Relaxed structures from a DFT study of V on Mo's site at the 1/2⟨111⟩ screw dislocation in Mo (Im-3m)

They can include metastable forms and reference structures, such as a clean host or a free molecule. Learned potentials proposed many of the starting structures, and made any amorphous part.

The defect in the dipole's cell (Mo692V), relaxed in PBEsol with the first 510 atoms held:
693
Lattice="26.8772 -24.396 1.3538 26.8772 24.396 -1.3538 0 0 8.1315" pbc="T T T"
Mo 27.551 21.079 -1.038
Mo 14.741 12.197 -0.55
Mo 18.612 9.994 -0.378
Mo 18.611 14.401 -0.379
Mo 18.619 5.584 -0.28
Mo 22.465 7.778 -0.258
Mo 26.304 9.98 -0.275
Mo 22.466 12.197 -0.3
Mo 30.128 12.197 -0.337
Mo 26.304 14.414 -0.275
Mo 22.464 16.616 -0.258
Mo 30.125 16.645 -0.294
Mo 26.291 5.543 -0.197
Mo 26.291 18.851 -0.195
Mo 30.104 21.093 -0.162
Mo 18.591 1.157 -0.052
Mo 9.552 3.385 -0.087
Mo 22.445 3.35 -0.132
Mo 26.25 1.105 -0.048
Mo 26.25 23.29 -0.046
Mo 9.573 7.785 0.066
Mo 18.54 -3.298 0.217
Mo 14.756 -1.093 0.219
Mo 46.767 -3.369 0.291
Mo 13.46 5.582 0.335
Mo 13.452 9.99 0.295
Mo 4.481 -1.073 0.375
Mo 50.574 -1.123 0.409
Mo 14.707 -5.544 0.492
Mo 8.275 1.167 0.533
Mo 17.328 7.789 0.514
Mo 17.321 12.197 0.467
Mo 32.671 16.646 0.538
Mo 37.745 -9.991 0.606
Mo 37.737 -5.582 0.565
Mo 4.43 3.369 0.609
Mo 21.183 9.991 0.593
Mo 28.854 9.975 0.601
Mo 25.027 12.197 0.622
Mo 21.183 14.403 0.593
Mo 28.854 14.42 0.602
Mo 10.887 -7.77 0.749
Mo 13.476 1.164 0.683
Mo 17.332 3.379 0.684
Mo 21.181 5.573 0.682
Mo 25.023 7.767 0.661
Mo 25.022 16.627 0.661
Mo 21.18 18.821 0.681
Mo 28.843 18.864 0.685
Mo 41.624 -7.786 0.834
Mo 10.882 -3.336 0.824
Mo 28.804 1.088 0.845
Mo 24.998 3.333 0.777
Mo 8.274 5.585 0.841
Mo 24.997 21.062 0.779
Mo 24.946 -1.106 0.948
Mo 21.143 1.14 0.86
Mo 7.066 -5.528 0.996
Mo 28.752 -3.35 1.032
Mo 17.288 -1.068 1.019
Mo 24.905 -18.852 1.096
Mo 45.495 -5.585 1.072
Mo 24.905 -5.544 1.097
Mo 21.092 -3.304 1.065
Mo 12.16 3.405 1.129
Mo 12.16 7.783 1.13
Mo 32.578 -18.811 1.182
Mo 28.732 -16.617 1.158
Mo 24.893 -14.415 1.175
Mo 21.069 -12.198 1.237
Mo 28.731 -12.198 1.2
Mo 24.893 -9.98 1.175
Mo 21.071 -7.75 1.196
Mo 28.732 -7.779 1.159
Mo 32.578 -5.584 1.18
Mo 49.321 -3.351 1.222
Mo 7.031 -1.067 1.238
Mo 32.585 -14.402 1.279
Mo 32.585 -9.994 1.279
Mo 17.254 -5.528 1.26
Mo 16.033 9.992 1.327
Mo 16.033 14.403 1.326
Mo 35.217 16.638 1.335
Mo 36.455 -12.198 1.45
Mo 36.449 -7.785 1.418
Mo 13.438 -3.337 1.432
Mo 3.176 1.141 1.397
Mo 49.269 1.088 1.41
Mo 16.046 5.584 1.418
Mo 31.4 14.422 1.449
Mo 13.433 -7.771 1.506
Mo 19.9 7.787 1.502
Mo 23.747 9.985 1.53
Mo 19.897 12.197 1.456
Mo 27.58 12.197 1.513
Mo 23.747 14.409 1.53
Mo 19.899 16.607 1.502
Mo 31.394 18.871 1.538
Mo 40.328 -9.991 1.648
Mo 10.846 1.166 1.581
Mo 6.988 3.379 1.576
Mo 19.891 3.368 1.649
Mo 23.737 5.558 1.61
Mo 27.576 7.757 1.552
Mo 27.576 16.637 1.553
Mo 23.736 18.836 1.611
Mo 40.336 -5.583 1.687
Mo 16.045 1.166 1.726
Mo 27.551 3.316 1.671
Mo 27.551 21.079 1.672
Mo 27.5 -23.273 1.845
Mo 9.613 -5.544 1.763
Mo 27.5 -1.123 1.845
Mo 23.697 1.122 1.766
Mo 23.645 -21.079 1.938
Mo 44.204 -7.79 1.866
Mo 23.645 -3.317 1.94
Mo 19.838 -1.074 1.882
Mo 10.861 5.582 1.923
Mo 27.46 -18.837 2
Mo 27.46 -5.559 2.001
Mo 31.305 -3.369 1.962
Mo 5.78 -3.297 2.04
Mo 9.564 -1.092 2.039
Mo 23.621 -16.638 2.058
Mo 31.297 -16.608 2.109
Mo 27.449 -14.409 2.081
Mo 23.616 -12.198 2.098
Mo 27.449 -9.986 2.081
Mo 23.62 -7.758 2.059
Mo 31.297 -7.788 2.109
Mo 19.802 -5.525 2.075
Mo 15.989 -3.308 2.129
Mo 31.3 -12.198 2.155
Mo 19.796 -9.974 2.163
Mo 35.15 -5.585 2.193
Mo 1.927 -1.089 2.201
Mo 48.02 -1.142 2.214
Mo 14.747 7.785 2.193
Mo 14.741 12.197 2.161
Mo 35.164 -14.403 2.285
Mo 35.163 -9.993 2.284
Mo 15.98 -7.759 2.277
Mo 51.823 1.105 2.303
Mo 5.729 1.157 2.31
Mo 14.768 3.384 2.347
Mo 18.612 9.994 2.332
Mo 18.611 14.401 2.332
Mo 18.619 5.584 2.431
Mo 26.304 9.98 2.436
Mo 22.466 12.197 2.411
Mo 30.128 12.197 2.373
Mo 26.304 14.414 2.436
Mo 30.125 16.645 2.417
Mo 39.037 -12.198 2.483
Mo 39.036 -7.784 2.481
Mo 12.16 -5.555 2.483
Mo 12.159 -1.109 2.486
Mo 26.291 5.543 2.514
Mo 22.465 7.778 2.452
Mo 22.464 16.616 2.452
Mo 26.291 18.851 2.515
Mo 30.104 21.093 2.549
Mo 9.552 3.385 2.624
Mo 22.445 3.35 2.579
Mo 26.25 1.105 2.663
Mo 18.591 1.157 2.659
Mo 26.25 23.29 2.665
Mo 26.199 -21.062 2.832
Mo 42.922 -5.586 2.769
Mo 8.331 -3.307 2.838
Mo 26.198 -3.333 2.834
Mo 22.392 -1.089 2.766
Mo 30.053 -1.141 2.751
Mo 9.573 7.785 2.777
Mo 30.016 -18.822 2.929
Mo 26.174 -16.628 2.949
Mo 26.174 -7.768 2.95
Mo 30.016 -5.574 2.929
Mo 22.352 -5.531 2.928
Mo 18.54 -3.298 2.928
Mo 14.756 -1.093 2.93
Mo 22.342 -14.42 3.009
Mo 30.013 -14.404 3.018
Mo 26.17 -12.198 2.989
Mo 22.342 -9.975 3.01
Mo 30.013 -9.992 3.018
Mo 46.767 -3.369 3.001
Mo 13.46 5.582 3.046
Mo 13.452 9.99 3.005
Mo 33.869 -16.606 3.099
Mo 33.875 -12.198 3.144
Mo 18.525 -7.75 3.074
Mo 33.869 -7.79 3.097
Mo 4.481 -1.073 3.086
Mo 50.574 -1.123 3.12
Mo 14.707 -5.544 3.203
Mo 8.275 1.167 3.243
Mo 17.328 7.789 3.224
Mo 17.321 12.197 3.178
Mo 32.671 16.646 3.249
Mo 37.745 -14.406 3.317
Mo 37.745 -9.991 3.316
Mo 37.737 -5.582 3.276
Mo 4.43 3.369 3.32
Mo 21.183 9.991 3.303
Mo 28.854 9.975 3.312
Mo 25.027 12.197 3.332
Mo 21.183 14.403 3.303
Mo 28.854 14.42 3.313
Mo 13.476 1.164 3.394
Mo 17.332 3.379 3.394
Mo 21.181 5.573 3.393
Mo 25.023 7.767 3.371
Mo 25.022 16.627 3.372
Mo 21.18 18.821 3.392
Mo 28.844 18.864 3.396
Mo 10.887 -7.77 3.459
Mo 41.624 -7.786 3.545
Mo 10.882 -3.336 3.535
Mo 24.998 3.333 3.488
Mo 24.997 21.062 3.489
Mo 21.143 1.14 3.571
Mo 28.804 1.088 3.556
Mo 8.274 5.585 3.552
Mo 28.753 -21.045 3.743
Mo 7.066 -5.528 3.707
Mo 28.752 -3.35 3.743
Mo 17.288 -1.068 3.73
Mo 24.946 -1.106 3.658
Mo 24.905 -18.852 3.806
Mo 45.495 -5.585 3.782
Mo 24.905 -5.544 3.808
Mo 21.092 -3.304 3.775
Mo 12.16 3.405 3.839
Mo 12.16 7.783 3.84
Mo 32.578 -18.811 3.893
Mo 28.732 -16.617 3.869
Mo 24.893 -14.415 3.885
Mo 21.069 -12.198 3.948
Mo 28.731 -12.198 3.911
Mo 24.893 -9.98 3.886
Mo 21.071 -7.75 3.906
Mo 28.732 -7.779 3.869
Mo 32.578 -5.584 3.891
Mo 49.321 -3.351 3.932
Mo 7.031 -1.067 3.949
Mo 32.585 -14.402 3.989
Mo 32.585 -9.994 3.989
Mo 17.254 -5.528 3.97
Mo 16.033 9.992 4.037
Mo 16.033 14.403 4.036
Mo 35.217 16.638 4.045
Mo 36.449 -7.785 4.129
Mo 13.438 -3.337 4.143
Mo 3.176 1.141 4.108
Mo 49.269 1.088 4.12
Mo 16.046 5.584 4.129
Mo 36.455 -12.198 4.161
Mo 13.433 -7.771 4.217
Mo 19.9 7.787 4.213
Mo 23.747 9.985 4.24
Mo 19.897 12.197 4.166
Mo 27.58 12.197 4.223
Mo 23.747 14.409 4.24
Mo 31.4 14.422 4.159
Mo 19.899 16.607 4.212
Mo 31.394 18.871 4.248
Mo 10.846 1.166 4.292
Mo 6.988 3.379 4.286
Mo 23.737 5.558 4.321
Mo 27.576 7.757 4.262
Mo 27.576 16.637 4.264
Mo 23.736 18.836 4.321
Mo 40.328 -9.991 4.359
Mo 40.336 -5.583 4.398
Mo 16.045 1.166 4.437
Mo 27.551 3.316 4.381
Mo 19.891 3.368 4.359
Mo 27.551 21.079 4.383
Mo 9.613 -5.544 4.473
Mo 23.697 1.122 4.476
Mo 27.5 -23.273 4.556
Mo 23.645 -21.079 4.649
Mo 44.204 -7.79 4.576
Mo 19.838 -1.074 4.593
Mo 27.5 -1.123 4.556
Mo 10.861 5.582 4.634
Mo 27.46 -18.837 4.71
Mo 27.46 -5.559 4.711
Mo 31.305 -3.369 4.673
Mo 23.645 -3.317 4.651
Mo 9.564 -1.092 4.749
Mo 23.621 -16.638 4.768
Mo 31.297 -16.608 4.82
Mo 27.449 -14.409 4.792
Mo 23.616 -12.198 4.809
Mo 27.449 -9.986 4.792
Mo 23.62 -7.758 4.77
Mo 31.297 -7.788 4.819
Mo 19.802 -5.525 4.785
Mo 5.78 -3.298 4.751
Mo 15.989 -3.308 4.839
Mo 31.3 -12.198 4.865
Mo 19.796 -9.974 4.874
Mo 35.15 -5.585 4.903
Mo 1.927 -1.089 4.911
Mo 48.02 -1.142 4.924
Mo 14.747 7.785 4.903
Mo 14.741 12.197 4.871
Mo 35.164 -14.403 4.996
Mo 35.163 -9.993 4.995
Mo 15.98 -7.759 4.987
Mo 51.823 1.105 5.013
Mo 5.729 1.157 5.021
Mo 18.612 9.994 5.043
Mo 18.611 14.401 5.042
Mo 14.768 3.384 5.058
Mo 18.619 5.584 5.141
Mo 26.304 9.98 5.146
Mo 22.466 12.197 5.121
Mo 30.128 12.197 5.084
Mo 26.304 14.414 5.146
Mo 30.125 16.645 5.127
Mo 39.037 -12.198 5.193
Mo 39.036 -7.784 5.192
Mo 12.16 -5.555 5.193
Mo 12.159 -1.109 5.196
Mo 26.291 5.543 5.224
Mo 22.465 7.778 5.163
Mo 22.464 16.616 5.163
Mo 26.291 18.851 5.226
Mo 9.552 3.385 5.334
Mo 22.445 3.35 5.289
Mo 30.104 21.093 5.259
Mo 26.25 1.105 5.373
Mo 18.591 1.157 5.369
Mo 26.25 23.29 5.375
Mo 26.199 -21.062 5.543
Mo 42.922 -5.586 5.48
Mo 8.331 -3.307 5.549
Mo 26.198 -3.333 5.544
Mo 22.392 -1.089 5.476
Mo 30.053 -1.141 5.462
Mo 9.573 7.785 5.487
Mo 30.016 -18.822 5.64
Mo 30.016 -5.574 5.639
Mo 22.352 -5.531 5.639
Mo 18.54 -3.298 5.638
Mo 14.756 -1.093 5.64
Mo 26.174 -16.628 5.66
Mo 22.342 -14.42 5.719
Mo 30.013 -14.404 5.729
Mo 26.17 -12.198 5.7
Mo 22.342 -9.975 5.72
Mo 30.013 -9.992 5.729
Mo 26.174 -7.768 5.661
Mo 46.767 -3.369 5.712
Mo 13.452 9.99 5.716
Mo 33.869 -16.606 5.809
Mo 18.525 -7.75 5.785
Mo 33.869 -7.79 5.808
Mo 4.481 -1.073 5.796
Mo 50.574 -1.123 5.83
Mo 13.46 5.582 5.756
Mo 33.875 -12.198 5.854
Mo 14.707 -5.544 5.913
Mo 17.328 7.789 5.935
Mo 17.321 12.197 5.888
Mo 37.745 -14.406 6.027
Mo 37.745 -9.991 6.027
Mo 37.737 -5.582 5.986
Mo 8.275 1.167 5.954
Mo 4.43 3.369 6.03
Mo 21.183 9.991 6.014
Mo 28.854 9.975 6.022
Mo 25.027 12.197 6.043
Mo 21.183 14.403 6.014
Mo 28.854 14.42 6.024
Mo 32.671 16.646 5.96
Mo 13.476 1.164 6.105
Mo 17.332 3.379 6.105
Mo 21.181 5.573 6.103
Mo 25.023 7.767 6.082
Mo 25.022 16.627 6.083
Mo 21.18 18.821 6.103
Mo 28.844 18.864 6.107
Mo 10.887 -7.77 6.17
Mo 10.882 -3.336 6.245
Mo 24.998 3.333 6.198
Mo 24.997 21.062 6.2
Mo 41.624 -7.786 6.255
Mo 21.143 1.14 6.281
Mo 28.804 1.088 6.266
Mo 8.274 5.585 6.262
Mo 7.066 -5.528 6.417
Mo 17.288 -1.068 6.44
Mo 24.946 -1.106 6.369
Mo 28.753 -21.045 6.454
Mo 24.905 -18.852 6.517
Mo 45.495 -5.585 6.493
Mo 24.905 -5.544 6.518
Mo 28.752 -3.35 6.453
Mo 21.092 -3.304 6.486
Mo 32.578 -18.811 6.603
Mo 28.732 -16.617 6.579
Mo 24.893 -14.415 6.596
Mo 28.731 -12.198 6.621
Mo 24.893 -9.98 6.596
Mo 21.071 -7.75 6.617
Mo 28.732 -7.779 6.58
Mo 32.578 -5.584 6.601
Mo 49.321 -3.351 6.643
Mo 12.16 3.405 6.55
Mo 12.16 7.783 6.551
Mo 32.585 -14.402 6.7
Mo 21.069 -12.198 6.658
Mo 32.585 -9.994 6.7
Mo 17.254 -5.528 6.681
Mo 7.031 -1.067 6.659
Mo 16.033 9.992 6.748
Mo 16.033 14.403 6.747
Mo 36.449 -7.785 6.839
Mo 3.176 1.141 6.819
Mo 49.269 1.088 6.83
Mo 16.046 5.584 6.839
Mo 35.217 16.638 6.756
Mo 36.455 -12.198 6.871
Mo 13.433 -7.771 6.927
Mo 13.438 -3.337 6.854
Mo 19.9 7.787 6.924
Mo 19.897 12.197 6.877
Mo 27.58 12.197 6.934
Mo 31.4 14.422 6.87
Mo 19.899 16.607 6.923
Mo 10.846 1.166 7.003
Mo 6.988 3.379 6.997
Mo 23.737 5.558 7.032
Mo 27.576 7.757 6.973
Mo 23.747 9.985 6.951
Mo 23.747 14.409 6.951
Mo 27.576 16.637 6.974
Mo 23.736 18.836 7.032
Mo 31.394 18.871 6.959
Mo 40.328 -9.991 7.069
Mo 40.336 -5.583 7.108
Mo 16.045 1.166 7.148
Mo 27.551 3.316 7.092
Mo 19.891 3.368 7.07
Mo 9.613 -5.544 7.184
Mo 23.697 1.122 7.187
Mo 27.5 -23.273 7.266
Mo 44.204 -7.79 7.287
Mo 19.838 -1.074 7.304
Mo 27.5 -1.123 7.266
Mo 10.861 5.582 7.345
Mo 23.645 -21.079 7.359
Mo 27.46 -18.837 7.421
Mo 27.46 -5.559 7.421
Mo 31.305 -3.369 7.383
Mo 23.645 -3.317 7.361
Mo 23.621 -16.638 7.479
Mo 31.297 -16.608 7.53
Mo 27.449 -14.409 7.502
Mo 23.616 -12.198 7.519
Mo 27.449 -9.986 7.502
Mo 23.62 -7.758 7.48
Mo 31.297 -7.788 7.529
Mo 19.802 -5.525 7.496
Mo 5.78 -3.297 7.462
Mo 15.989 -3.308 7.55
Mo 9.564 -1.092 7.46
Mo 31.3 -12.198 7.575
Mo 19.796 -9.974 7.584
Mo 35.15 -5.585 7.614
Mo 1.927 -1.089 7.622
Mo 48.02 -1.142 7.634
Mo 14.747 7.785 7.614
Mo 35.164 -14.403 7.705
Mo 35.163 -9.993 7.705
Mo 15.98 -7.759 7.698
Mo 51.823 1.105 7.724
Mo 5.729 1.157 7.732
Mo 14.768 3.384 7.769
Mo 39.037 -12.198 7.903
Mo 39.036 -7.784 7.902
Mo 12.16 -5.555 7.904
Mo 12.159 -1.109 7.907
Mo 42.922 -5.586 8.191
Mo 22.392 -1.089 8.187
Mo 30.053 -1.141 8.172
Mo 26.199 -21.062 8.253
Mo 30.016 -5.574 8.349
Mo 22.352 -5.531 8.349
Mo 8.33 -3.307 8.26
Mo 26.198 -3.333 8.254
Mo 30.016 -18.822 8.35
Mo 26.174 -16.628 8.37
Mo 22.342 -14.42 8.429
Mo 30.013 -14.404 8.439
Mo 26.17 -12.198 8.41
Mo 22.342 -9.975 8.43
Mo 30.013 -9.992 8.439
Mo 26.174 -7.768 8.371
Mo 33.869 -16.606 8.519
Mo 18.525 -7.75 8.495
Mo 33.869 -7.79 8.518
Mo 33.875 -12.198 8.564
Mo 37.745 -14.406 8.737
Mo 28.753 -21.045 9.164
Mo 37.763 12.195 -0.619
Mo 33.946 9.975 -0.445
Mo 33.944 14.419 -0.444
Mo 30.126 7.749 -0.295
Mo 30.105 3.304 -0.165
Mo 44.12 5.527 -0.098
Mo 40.305 3.353 0.069
Mo 40.302 7.759 0.146
Mo 33.865 -3.379 0.218
Mo 37.722 -1.162 0.218
Mo 40.311 12.196 0.166
Mo 36.492 9.976 0.347
Mo 36.489 14.414 0.349
Mo 42.92 -1.166 0.367
Mo 36.5 5.544 0.404
Mo 46.714 1.073 0.525
Mo 32.674 7.749 0.537
Mo 32.673 12.197 0.495
Mo 36.445 1.098 0.677
Mo 32.659 3.298 0.683
Mo 28.845 5.531 0.683
Mo 46.678 5.524 0.719
Mo 42.86 3.31 0.772
Mo 42.852 7.756 0.921
Mo 41.644 -3.385 0.986
Mo 32.607 -1.157 0.952
Mo 39.041 1.113 1.12
Mo 39.038 5.556 1.116
Mo 39.038 9.982 1.128
Mo 21.07 -16.646 1.194
Mo 17.251 -14.422 1.344
Mo 17.252 -9.978 1.345
Mo 36.429 -3.384 1.264
Mo 45.467 -1.157 1.301
Mo 35.22 7.757 1.334
Mo 35.216 12.197 1.302
Mo 31.401 9.972 1.448
Mo 35.21 3.31 1.482
Mo 31.397 5.525 1.536
Mo 41.631 1.096 1.574
Mo 45.414 3.298 1.57
Mo 31.36 1.074 1.729
Mo 41.58 5.545 1.849
Mo 35.154 -1.165 1.885
Mo 41.583 9.978 1.909
Mo 44.209 -3.379 2.035
Mo 40.349 -1.165 2.027
Mo 37.766 7.767 2.104
Mo 37.763 12.195 2.091
Mo 19.795 -14.423 2.162
Mo 37.762 3.34 2.176
Mo 15.98 -12.2 2.309
Mo 33.946 9.975 2.265
Mo 33.944 14.419 2.266
Mo 44.162 1.069 2.373
Mo 47.968 3.303 2.419
Mo 33.947 5.527 2.352
Mo 30.126 7.75 2.415
Mo 12.16 -9.988 2.483
Mo 39.037 -3.405 2.482
Mo 30.105 3.304 2.546
Mo 33.912 1.07 2.591
Mo 44.127 5.527 2.614
Mo 40.312 3.339 2.787
Mo 22.352 -18.865 2.925
Mo 33.864 -3.379 2.928
Mo 37.722 -1.162 2.928
Mo 40.308 7.767 2.863
Mo 40.311 12.195 2.877
Mo 18.522 -16.648 3.072
Mo 18.524 -12.199 3.116
Mo 42.92 -1.166 3.077
Mo 36.493 5.545 3.118
Mo 36.491 9.978 3.059
Mo 36.489 14.414 3.059
Mo 46.713 1.073 3.236
Mo 32.675 7.749 3.248
Mo 32.672 12.197 3.206
Mo 14.708 -9.983 3.263
Mo 36.443 1.098 3.391
Mo 32.66 3.299 3.394
Mo 28.845 5.531 3.394
Mo 46.678 5.524 3.43
Mo 42.864 3.309 3.483
Mo 42.854 7.756 3.633
Mo 41.644 -3.385 3.697
Mo 32.606 -1.157 3.663
Mo 39.036 1.113 3.836
Mo 39.037 9.982 3.84
Mo 21.07 -16.646 3.905
Mo 39.034 5.556 3.85
Mo 36.429 -3.384 3.974
Mo 45.467 -1.157 4.011
Mo 35.221 7.757 4.046
Mo 35.217 12.196 4.013
Mo 17.25 -14.422 4.056
Mo 17.252 -9.978 4.056
Mo 35.213 3.311 4.193
Mo 31.396 5.525 4.247
Mo 31.401 9.972 4.159
Mo 41.628 1.097 4.287
Mo 45.414 3.298 4.281
Mo 31.36 1.074 4.439
Mo 35.153 -1.165 4.595
Mo 41.573 5.544 4.563
Mo 41.581 9.975 4.621
Mo 44.209 -3.379 4.745
Mo 40.349 -1.165 4.738
Mo 37.771 7.759 4.821
Mo 37.763 12.196 4.802
Mo 19.795 -14.423 4.872
Mo 37.769 3.353 4.894
Mo 15.98 -12.199 5.019
Mo 33.946 9.975 4.977
Mo 33.944 14.419 4.977
Mo 44.163 1.069 5.084
Mo 47.968 3.303 5.13
Mo 33.953 5.527 5.064
Mo 30.127 7.749 5.126
Mo 12.159 -9.988 5.193
Mo 39.037 -3.405 5.193
Mo 33.91 1.069 5.302
Mo 30.106 3.304 5.256
Mo 44.125 5.527 5.325
Mo 40.306 3.351 5.505
Mo 22.352 -18.865 5.636
Mo 33.865 -3.378 5.639
Mo 37.721 -1.164 5.639
Mo 40.301 7.756 5.578
Mo 40.311 12.195 5.587
Mo 18.523 -16.647 5.783
Mo 18.524 -12.199 5.826
Mo 42.92 -1.165 5.788
Mo 36.517 5.545 5.831
Mo 36.491 9.978 5.769
Mo 36.489 14.414 5.77
Mo 46.714 1.073 5.946
Mo 32.673 12.197 5.916
Mo 14.707 -9.983 5.973
Mo 32.675 7.748 5.958
Mo 36.444 1.096 6.1
Mo 32.66 3.299 6.104
Mo 28.845 5.531 6.104
Mo 46.677 5.524 6.14
Mo 42.86 3.31 6.195
Mo 42.851 7.755 6.343
Mo 41.645 -3.385 6.407
Mo 32.606 -1.157 6.374
Mo 39.038 1.112 6.544
V 39.036 5.565 6.549
Mo 39.037 9.982 6.55
Mo 21.07 -16.646 6.615
Mo 36.429 -3.384 6.685
Mo 45.467 -1.157 6.721
Mo 35.217 12.195 6.723
Mo 17.25 -14.422 6.766
Mo 17.252 -9.977 6.766
Mo 35.223 7.755 6.755
Mo 35.213 3.31 6.902
Mo 31.402 9.972 6.869
Mo 41.63 1.095 6.996
Mo 45.413 3.299 6.992
Mo 31.398 5.525 6.957
Mo 31.36 1.074 7.149
Mo 35.154 -1.163 7.305
Mo 41.556 5.545 7.266
Mo 41.582 9.977 7.33
Mo 40.35 -1.167 7.448
Mo 44.208 -3.378 7.455
Mo 37.773 7.756 7.52
Mo 19.795 -14.424 7.583
Mo 37.769 3.351 7.59
Mo 15.979 -12.201 7.73
Mo 44.163 1.069 7.794
Mo 47.968 3.303 7.84
Mo 33.949 5.527 7.772
Mo 12.159 -9.988 7.904
Mo 39.037 -3.405 7.903
Mo 33.911 1.069 8.012
Mo 22.352 -18.865 8.347
Mo 18.522 -16.648 8.493
Mo 18.524 -12.199 8.537
Mo 14.707 -9.983 8.684
